Relaxed crystal structures

Nd2Mo4O15 (P-1), relaxed in HSE06:
{"group": "P-1", "cell": {"a": 9.58, "b": 11.066, "c": 11.621, "alpha": 104.18, "beta": 110.01, "gamma": 108.79}, "sites": [["Nd", "2i", 0.2192, 0.5572, 0.5909], ["Nd", "2i", 0.2332, 0.7229, 0.1749], ["Nd", "2i", 0.3341, 0.1573, 0.7986], ["Mo", "2i", 0.0682, 0.3679, 0.2034], ["Mo", "2i", 0.0829, 0.8082, 0.4485], ["Mo", "2i", 0.0911, 0.0349, 0.1808], ["Mo", "2i", 0.2658, 0.4814, 0.9223], ["Mo", "2i", 0.4161, 0.2769, 0.5191], ["Mo", "2i", 0.4665, 0.0658, 0.1303], ["O", "1a", 0, 0, 0], ["O", "2i", 0.0359, 0.4294, 0.3417], ["O", "2i", 0.0344, 0.6565, 0.4854], ["O", "2i", 0.06, 0.4194, 0.894], ["O", "2i", 0.0846, 1.0052, 0.8004], ["O", "2i", 0.1006, 0.1968, 0.6584], ["O", "2i", 0.1171, 0.8877, 0.1687], ["O", "2i", 0.1139, 0.7057, 0.9447], ["O", "2i", 0.1434, 0.2422, 0.2179], ["O", "2i", 0.1885, 0.9572, 0.5952], ["O", "2i", 0.2164, 0.5088, 0.2029], ["O", "2i", 0.2149, 0.8056, 0.3763], ["O", "2i", 0.2492, 0.1259, 0.3781], ["O", "2i", 0.2811, 0.5148, 0.7868], ["O", "2i", 0.3256, 0.1126, 0.1659], ["O", "2i", 0.3334, 0.3558, 0.9435], ["O", "2i", 0.3451, 0.7892, 0.7591], ["O", "2i", 0.3473, 0.402, 0.5532], ["O", "2i", 0.3839, 0.6402, 0.0674], ["O", "2i", 0.4022, 0.0505, 0.9595], ["O", "2i", 0.4203, 0.6631, 0.5181], ["O", "2i", 0.4472, 0.924, 0.1841], ["O", "2i", 0.4733, 0.2294, 0.6565]]}

Sr2DyMoO6 (P21/c), relaxed in HSE06:
{"group": "P2_1/c", "cell": {"a": 5.751, "b": 5.826, "c": 10.014, "beta": 124.48}, "sites": [["Sr", "4e", 0.2567, 0.0375, 0.7522], ["Dy", "2a", 0, 0, 0], ["Mo", "2d", 0.5, 0, 0.5], ["O", "4e", 0.1905, 0.0218, 0.2645], ["O", "4e", 0.2666, 0.6875, 0.0348], ["O", "4e", 0.3481, 0.2208, 0.0411]]}

Cs4U3Mo3O20 (P1), relaxed in HSE06:
{"group": "P1", "cell": {"a": 7.678, "b": 7.99, "c": 9.874, "alpha": 78.8, "beta": 83.49, "gamma": 88}, "sites": [["Cs", "1a", 0, 0, 0], ["Cs", "1a", -0.0014, 0.5378, 0.7778], ["Cs", "1a", 0.2059, 0.4535, 0.2406], ["Cs", "1a", 0.8814, 0.0151, 0.4759], ["U", "1a", 0.4927, 0.7706, 0.884], ["U", "1a", 0.5012, 0.2848, 0.8948], ["U", "1a", 0.5259, 0.6047, 0.5429], ["Mo", "1a", 0.3716, 0.1003, 0.6235], ["Mo", "1a", 0.4275, 0.9419, 0.2332], ["Mo", "1a", 0.7128, 0.4799, 0.1862], ["O", "1a", 0.1502, 0.1, 0.676], ["O", "1a", 0.2041, 0.9486, 0.2767], ["O", "1a", 0.2639, 0.7206, 0.919], ["O", "1a", 0.2733, 0.3274, 0.9405], ["O", "1a", 0.2952, 0.6053, 0.5352], ["O", "1a", 0.3802, 0.1433, 0.4459], ["O", "1a", 0.4225, 0.0422, 0.8519], ["O", "1a", 0.4701, 0.8813, 0.6462], ["O", "1a", 0.4638, 0.7947, 0.1209], ["O", "1a", 0.4811, 0.2956, 0.6465], ["O", "1a", 0.5041, 0.1384, 0.1325], ["O", "1a", 0.5214, 0.5532, 0.7701], ["O", "1a", 0.5512, 0.8523, 0.372], ["O", "1a", 0.5719, 0.4906, 0.3416], ["O", "1a", 0.5871, 0.4894, 0.0392], ["O", "1a", 0.7229, 0.815, 0.8523], ["O", "1a", 0.7307, 0.2444, 0.8589], ["O", "1a", 0.7584, 0.6115, 0.5387], ["O", "1a", 0.8403, 0.2969, 0.2136], ["O", "1a", 0.8591, 0.644, 0.1515]]}

Hg2Mo2O7 (P-1), relaxed in HSE06:
{"group": "P-1", "cell": {"a": 7.088, "b": 7.283, "c": 8.364, "alpha": 63.96, "beta": 68.93, "gamma": 68.36}, "sites": [["Hg", "2i", 0.1419, 0.329, 0.3761], ["Hg", "2i", 0.3322, 0.1724, 0.6315], ["Mo", "2i", 0.194, 0.6247, 0.8776], ["Mo", "2i", 0.311, 0.873, 0.1295], ["O", "2i", 0.0051, 0.5231, 0.8423], ["O", "2i", 0.105, 0.0913, 0.1293], ["O", "2i", 0.2304, 0.7625, 0.0058], ["O", "2i", 0.2556, 0.7006, 0.3466], ["O", "2i", 0.2856, 0.7748, 0.6591], ["O", "2i", 0.395, 0.4013, 0.9156], ["O", "2i", 0.4782, 0.0385, 0.8486]]}
